Relaxed structures: In0.5Al0.25Ga0.25As/GaAs0.375Sb0.625 on InP(001)

Each layer is strained to the substrate's lattice, and an alloy is one quasirandom cell.

A superlattice of the two layers (Al5As35Ga29In14Sb13), relaxed in r2SCAN:
96
Lattice="8.3226 0 0 0 8.3226 0 0 0 35.5028" pbc="T T T"
Ga 4.152 4.166 0.591
In 4.153 8.31 0.637
In 0 0.052 0.712
In 0.002 4.11 0.702
As 2.213 4.152 2.092
As 6.106 4.241 2.122
As 2.098 0.02 2.231
As 6.217 8.24 2.26
Al 6.199 6.2 3.64
In 2.146 2.131 3.737
In 6.18 2.121 3.692
In 2.122 6.203 3.705
As 8.201 6.129 5.079
As 8.312 2.191 5.206
As 4.287 6.247 5.205
As 4.176 2.084 5.365
Ga 4.195 4.206 6.625
Ga 8.279 4.197 6.6
Al 4.196 8.287 6.634
In 8.28 8.287 6.606
As 2.074 4.275 7.922
As 6.241 4.176 8.03
As 2.183 8.215 8.026
As 6.131 0.004 8.136
In 2.113 2.119 9.441
Ga 6.206 2.126 9.439
Al 2.113 6.21 9.432
Al 6.214 6.219 9.434
As 8.318 6.237 10.705
As 8.206 2.082 10.836
As 4.174 6.13 10.833
As 4.278 2.191 10.955
In 8.27 4.206 12.349
In 8.261 8.274 12.343
Ga 4.217 4.203 12.377
In 4.219 8.284 12.356
As 2.172 4.173 13.732
As 2.073 8.316 13.815
As 6.156 4.285 13.927
As 6.246 8.2 14.016
In 2.082 2.107 15.316
In 2.104 6.221 15.35
In 6.24 2.103 15.414
Al 6.226 6.222 15.468
As 0.046 2.095 16.949
As 4.116 2.083 16.934
As 4.212 6.235 16.911
As 8.281 6.22 16.875
Ga 4.084 0.006 18.266
Ga 4.084 4.149 18.279
Ga 0.091 4.177 18.294
Ga 0.091 8.302 18.265
Sb 6.24 0.011 19.748
As 2.098 4.165 19.735
As 2.094 8.315 19.72
Sb 6.237 4.147 19.762
Ga 2.087 2.077 21.14
Ga 2.143 6.242 21.109
Ga 6.245 2.076 21.324
Ga 6.149 6.244 21.272
As 0.037 2.078 22.614
As 4.128 2.077 22.607
As 4.113 6.243 22.617
Sb 0.022 6.242 22.68
Ga 4.14 0.003 23.987
Ga 4.14 4.155 23.987
Ga 0.014 0.127 24.104
Ga 0.014 4.032 24.103
Sb 2.115 0.04 25.621
Sb 6.204 0.039 25.619
Sb 2.113 4.118 25.625
Sb 6.206 4.121 25.622
Ga 2.079 6.244 27.113
Ga 2.188 2.076 27.235
Ga 6.247 6.244 27.161
Ga 6.127 2.077 27.273
Sb 0.028 2.069 28.724
As 4.126 2.077 28.713
Sb 4.131 6.243 28.703
Sb 0.037 6.25 28.726
Ga 4.075 0.107 30.178
Ga 4.076 4.051 30.171
Ga 0.109 0.004 30.327
Ga 0.114 4.154 30.286
As 2.152 0.036 31.722
Sb 6.194 0.038 31.72
As 2.135 4.119 31.69
Sb 6.217 4.119 31.68
Ga 2.21 6.222 33.032
Ga 2.115 2.094 33.174
Ga 6.087 6.222 33.186
Ga 6.237 2.097 33.316
Sb 0.025 6.244 34.481
As 0.034 2.079 34.573
As 4.152 2.162 34.648
As 4.111 6.155 34.614
